Relaxed structures from a DFT study of SiF4 adsorbed on β-Si3N4(0001) with 6.0 F and 6.0 NH per nm²

They can include metastable forms and reference structures, such as a clean host or a free molecule. Learned potentials proposed many of the starting structures, and made any amorphous part.

A slab (F13H27N60Si46), relaxed in r2SCAN+rVV10 with the first 60 atoms held:
146
Lattice="13.1581 0 0 -6.5791 11.3953 0 0 0 25" pbc="T T F"
H 10.907 0.976 5
H 6.859 1.361 5
H 1.971 1.461 5
H 4.328 4.775 5
H 0.28 5.159 5
H 8.55 5.26 5
H -2.251 8.573 5
H 6.859 8.957 5
H 1.971 9.058 5
H 4.546 1.866 5.36
H -0.657 2.727 5.36
H 9.268 3.005 5.359
H -2.033 5.664 5.36
H 5.922 6.525 5.36
H 2.689 6.803 5.359
H 4.546 9.463 5.36
H -0.657 10.323 5.36
H -3.89 10.602 5.359
N 8.772 0 6.197
Si 10.487 0.212 6.197
Si 7.731 1.379 6.197
Si 1.52 2.207 6.197
N -0.203 2.392 6.197
N 4.609 2.426 6.197
N 8.752 2.779 6.197
N 2.193 3.798 6.197
Si 3.908 4.011 6.197
Si 1.152 5.177 6.197
Si 8.099 6.006 6.197
N -1.97 6.225 6.197
N 6.376 6.191 6.197
N 2.173 6.577 6.197
N -4.386 7.597 6.197
Si -2.672 7.809 6.197
Si 7.731 8.975 6.197
Si 1.52 9.804 6.197
N -0.203 9.989 6.197
N 4.609 10.023 6.197
N -4.406 10.375 6.197
N 4.386 0 7.649
N 10.985 1.02 7.649
N 1.97 1.372 7.649
N 6.782 1.406 7.649
Si 5.059 1.591 7.649
Si -1.152 2.42 7.649
Si 9.251 3.586 7.649
N -2.193 3.799 7.649
N 4.406 4.818 7.649
N 0.203 5.205 7.649
N 8.549 5.171 7.649
Si -1.52 5.389 7.649
Si 5.427 6.218 7.649
Si 2.672 7.384 7.649
N 4.386 7.597 7.649
N -2.173 8.617 7.649
N 1.97 8.969 7.649
N 6.782 9.003 7.649
Si 5.059 9.188 7.649
Si -1.152 10.017 7.649
Si -3.908 11.183 7.649
N 8.772 0 9.104
Si 10.488 0.202 9.092
Si 7.738 1.386 9.093
Si 1.51 2.211 9.092
N -0.218 2.386 9.104
N 4.622 2.416 9.105
N 8.754 2.794 9.102
N 2.193 3.798 9.103
Si 3.909 4 9.092
Si 1.159 5.183 9.092
Si 8.089 6.009 9.092
N -1.959 6.214 9.104
N 6.361 6.185 9.105
N 2.175 6.592 9.104
N -4.386 7.597 9.104
Si -2.669 7.8 9.092
Si 7.739 8.982 9.092
Si 1.51 9.808 9.093
N -0.219 9.985 9.105
N 4.621 10.012 9.104
N -4.403 10.391 9.105
N 10.951 1.026 10.536
N 1.996 1.398 10.536
N 6.793 1.374 10.539
N 4.367 4.829 10.533
N 0.212 5.169 10.535
N 8.576 5.196 10.536
N -2.209 8.627 10.536
N 1.996 8.995 10.536
N 6.792 8.966 10.536
Si 5.076 1.593 10.575
Si -1.162 2.404 10.571
Si 9.245 3.6 10.568
Si -1.504 5.387 10.57
Si 5.417 6.203 10.571
Si 2.664 7.399 10.571
Si 5.076 9.184 10.571
Si -1.162 10.004 10.572
Si -3.914 11.199 10.571
N 4.387 0.002 10.676
N -2.193 3.797 10.672
N 4.386 7.595 10.674
N -0.142 2.35 11.946
N 4.616 2.509 11.949
N 8.695 2.74 11.941
N 6.439 6.143 11.946
N -1.968 6.298 11.944
N 2.103 6.542 11.944
N -0.14 9.949 11.946
N 4.614 10.095 11.946
N -4.472 10.339 11.945
Si 10.467 0.228 11.982
Si 7.732 1.349 11.98
Si 1.545 2.216 11.981
Si 3.881 4.034 11.98
Si 1.145 5.148 11.98
Si 8.125 6.015 11.979
Si -2.694 7.827 11.98
Si 7.726 8.946 11.982
Si 1.547 9.813 11.982
N 2.19 3.797 12.13
N 8.772 7.595 12.132
N 2.196 11.393 12.134
H 4.649 1.991 12.819
H -0.609 2.583 12.813
H 9.197 2.966 12.791
H -1.93 5.779 12.813
H 5.968 6.351 12.818
H 2.55 6.82 12.809
H 4.641 9.572 12.813
H -0.607 10.182 12.813
H -4.036 10.626 12.813
F 4.317 4.902 13.243
F 10.925 1.073 13.253
F 6.775 1.321 13.259
F 2.047 1.398 13.254
F 0.185 5.124 13.253
F 8.63 5.201 13.26
F -2.235 8.668 13.254
F 6.768 8.922 13.256
F 2.046 8.993 13.255
F 6.509 3.861 14.609
F 8.853 2.846 14.93
Si 7.659 3.584 15.623
F 8.166 4.927 16.231
F 7.118 2.673 16.768

A slab (F13H27N60Si46), relaxed in r2SCAN+rVV10 with the first 60 atoms held:
146
Lattice="13.1581 0 0 -6.5791 11.3953 0 0 0 25" pbc="T T F"
H 10.907 0.976 5
H 6.859 1.361 5
H 1.971 1.461 5
H 4.328 4.775 5
H 0.28 5.159 5
H 8.55 5.26 5
H -2.251 8.573 5
H 6.859 8.957 5
H 1.971 9.058 5
H 4.546 1.866 5.36
H -0.657 2.727 5.36
H 9.268 3.005 5.359
H -2.033 5.664 5.36
H 5.922 6.525 5.36
H 2.689 6.803 5.359
H 4.546 9.463 5.36
H -0.657 10.323 5.36
H -3.89 10.602 5.359
N 8.772 0 6.197
Si 10.487 0.212 6.197
Si 7.731 1.379 6.197
Si 1.52 2.207 6.197
N -0.203 2.392 6.197
N 4.609 2.426 6.197
N 8.752 2.779 6.197
N 2.193 3.798 6.197
Si 3.908 4.011 6.197
Si 1.152 5.177 6.197
Si 8.099 6.006 6.197
N -1.97 6.225 6.197
N 6.376 6.191 6.197
N 2.173 6.577 6.197
N -4.386 7.597 6.197
Si -2.672 7.809 6.197
Si 7.731 8.975 6.197
Si 1.52 9.804 6.197
N -0.203 9.989 6.197
N 4.609 10.023 6.197
N -4.406 10.375 6.197
N 4.386 0 7.649
N 10.985 1.02 7.649
N 1.97 1.372 7.649
N 6.782 1.406 7.649
Si 5.059 1.591 7.649
Si -1.152 2.42 7.649
Si 9.251 3.586 7.649
N -2.193 3.799 7.649
N 4.406 4.818 7.649
N 0.203 5.205 7.649
N 8.549 5.171 7.649
Si -1.52 5.389 7.649
Si 5.427 6.218 7.649
Si 2.672 7.384 7.649
N 4.386 7.597 7.649
N -2.173 8.617 7.649
N 1.97 8.969 7.649
N 6.782 9.003 7.649
Si 5.059 9.188 7.649
Si -1.152 10.017 7.649
Si -3.908 11.183 7.649
N 8.771 -0.001 9.105
Si 10.488 0.202 9.092
Si 7.738 1.385 9.093
Si 1.51 2.211 9.093
N -0.218 2.386 9.104
N 4.622 2.416 9.104
N 8.756 2.794 9.104
N 2.193 3.798 9.104
Si 3.91 4 9.093
Si 1.16 5.184 9.092
Si 8.089 6.01 9.093
N -1.956 6.215 9.105
N 6.36 6.184 9.105
N 2.176 6.592 9.104
N -4.385 7.597 9.105
Si -2.669 7.8 9.093
Si 7.738 8.981 9.092
Si 1.509 9.807 9.093
N -0.219 9.983 9.104
N 4.62 10.012 9.104
N -4.404 10.39 9.101
N 10.95 1.028 10.536
N 1.994 1.398 10.537
N 6.793 1.375 10.538
N 4.371 4.824 10.539
N 0.215 5.168 10.537
N 8.576 5.198 10.536
N -2.206 8.624 10.539
N 1.988 8.993 10.539
N 6.79 8.965 10.534
Si 5.076 1.588 10.571
Si -1.162 2.405 10.57
Si 9.246 3.603 10.569
Si -1.501 5.388 10.571
Si 5.416 6.203 10.572
Si 2.663 7.399 10.572
Si 5.075 9.184 10.57
Si -1.162 10.004 10.571
Si -3.914 11.198 10.564
N 4.385 0 10.667
N -2.191 3.799 10.672
N 4.384 7.595 10.674
N -0.141 2.35 11.946
N 4.609 2.493 11.948
N 8.693 2.746 11.943
N 6.439 6.15 11.946
N -1.965 6.299 11.947
N 2.108 6.539 11.947
N -0.144 9.962 11.948
N 4.61 10.096 11.944
N -4.474 10.337 11.931
Si 10.464 0.23 11.981
Si 7.731 1.355 11.981
Si 1.545 2.215 11.982
Si 3.887 4.023 11.983
Si 1.148 5.145 11.983
Si 8.126 6.016 11.982
Si -2.694 7.826 11.983
Si 7.724 8.945 11.98
Si 1.542 9.817 11.982
N 8.772 0.001 12.134
N 2.194 3.794 12.138
N -4.386 7.596 12.136
H 4.616 1.954 12.806
H -0.609 2.591 12.812
H 9.129 3.034 12.81
H -1.939 5.775 12.813
H 5.973 6.39 12.812
H 2.547 6.825 12.813
H 4.639 9.574 12.811
H -0.6 10.285 12.793
H -4.013 10.603 12.79
F 6.761 8.921 13.249
F 10.926 1.07 13.255
F 6.784 1.342 13.262
F 2.037 1.394 13.263
F 4.346 4.867 13.256
F 0.188 5.121 13.255
F 8.625 5.197 13.255
F -2.238 8.661 13.267
F 2.045 8.997 13.254
F 4.439 0 14.107
F -4.21 10.25 15.038
Si -2.893 10.992 15.424
F 3.352 0.884 16.232
F -1.98 10.058 16.269

A slab (F13H27N60Si46), relaxed in r2SCAN+rVV10 with the first 60 atoms held:
146
Lattice="13.1581 0 0 -6.5791 11.3953 0 0 0 25" pbc="T T F"
H 10.907 0.976 5
H 6.859 1.361 5
H 1.971 1.461 5
H 4.328 4.775 5
H 0.28 5.159 5
H 8.55 5.26 5
H -2.251 8.573 5
H 6.859 8.957 5
H 1.971 9.058 5
H 4.546 1.866 5.36
H -0.657 2.727 5.36
H 9.268 3.005 5.359
H -2.033 5.664 5.36
H 5.922 6.525 5.36
H 2.689 6.803 5.359
H 4.546 9.463 5.36
H -0.657 10.323 5.36
H -3.89 10.602 5.359
N 8.772 0 6.197
Si 10.487 0.212 6.197
Si 7.731 1.379 6.197
Si 1.52 2.207 6.197
N -0.203 2.392 6.197
N 4.609 2.426 6.197
N 8.752 2.779 6.197
N 2.193 3.798 6.197
Si 3.908 4.011 6.197
Si 1.152 5.177 6.197
Si 8.099 6.006 6.197
N -1.97 6.225 6.197
N 6.376 6.191 6.197
N 2.173 6.577 6.197
N -4.386 7.597 6.197
Si -2.672 7.809 6.197
Si 7.731 8.975 6.197
Si 1.52 9.804 6.197
N -0.203 9.989 6.197
N 4.609 10.023 6.197
N -4.406 10.375 6.197
N 4.386 0 7.649
N 10.985 1.02 7.649
N 1.97 1.372 7.649
N 6.782 1.406 7.649
Si 5.059 1.591 7.649
Si -1.152 2.42 7.649
Si 9.251 3.586 7.649
N -2.193 3.799 7.649
N 4.406 4.818 7.649
N 0.203 5.205 7.649
N 8.549 5.171 7.649
Si -1.52 5.389 7.649
Si 5.427 6.218 7.649
Si 2.672 7.384 7.649
N 4.386 7.597 7.649
N -2.173 8.617 7.649
N 1.97 8.969 7.649
N 6.782 9.003 7.649
Si 5.059 9.188 7.649
Si -1.152 10.017 7.649
Si -3.908 11.183 7.649
N 8.772 0 9.104
Si 10.489 0.203 9.092
Si 7.739 1.385 9.092
Si 1.51 2.211 9.093
N -0.219 2.388 9.105
N 4.621 2.415 9.104
N 8.756 2.794 9.104
N 2.192 3.799 9.104
Si 3.909 4 9.092
Si 1.159 5.184 9.093
Si 8.089 6.009 9.092
N -1.958 6.215 9.105
N 6.361 6.184 9.104
N 2.175 6.592 9.102
N -4.387 7.597 9.103
Si -2.67 7.799 9.091
Si 7.738 8.982 9.092
Si 1.51 9.808 9.092
N -0.218 9.983 9.105
N 4.62 10.013 9.104
N -4.404 10.391 9.104
N 10.949 1.03 10.536
N 1.996 1.398 10.536
N 6.792 1.369 10.536
N 4.372 4.825 10.536
N 0.214 5.173 10.539
N 8.575 5.197 10.536
N -2.212 8.627 10.533
N 1.997 8.994 10.536
N 6.791 8.968 10.535
Si 5.076 1.587 10.571
Si -1.162 2.408 10.572
Si 9.244 3.602 10.571
Si -1.503 5.391 10.575
Si 5.417 6.203 10.57
Si 2.666 7.399 10.567
Si 5.075 9.185 10.57
Si -1.162 10.001 10.572
Si -3.915 11.197 10.57
N -2.193 3.801 10.676
N 4.387 7.596 10.672
N -2.193 11.393 10.674
N -0.14 2.352 11.945
N 4.614 2.498 11.946
N 8.686 2.743 11.945
N 6.437 6.148 11.946
N -1.963 6.308 11.949
N 2.116 6.538 11.94
N -0.14 9.941 11.947
N 4.611 10.097 11.944
N -4.476 10.341 11.944
Si 10.464 0.231 11.98
Si 7.725 1.349 11.981
Si 1.547 2.216 11.981
Si 3.888 4.026 11.981
Si 1.153 5.147 11.979
Si 8.124 6.015 11.981
Si -2.699 7.833 11.979
Si 7.723 8.947 11.98
Si 1.547 9.813 11.98
N 2.196 3.796 12.133
N 8.768 7.596 12.129
N 2.192 11.394 12.132
H 4.641 1.975 12.812
H -0.607 2.583 12.814
H 9.122 3.03 12.813
H -1.936 5.788 12.818
H 5.97 6.382 12.813
H 2.614 6.766 12.792
H 4.645 9.577 12.812
H -0.61 10.149 12.819
H -4.028 10.618 12.809
F -2.265 8.702 13.242
F 10.923 1.072 13.254
F 6.768 1.326 13.255
F 2.046 1.397 13.255
F 4.346 4.871 13.252
F 0.197 5.12 13.26
F 8.627 5.197 13.253
F 6.764 8.922 13.253
F 2.054 9.001 13.261
F -0.074 7.658 14.575
F 2.249 6.596 14.916
Si 1.024 7.279 15.612
F 1.513 8.561 16.353
F 0.425 6.279 16.649
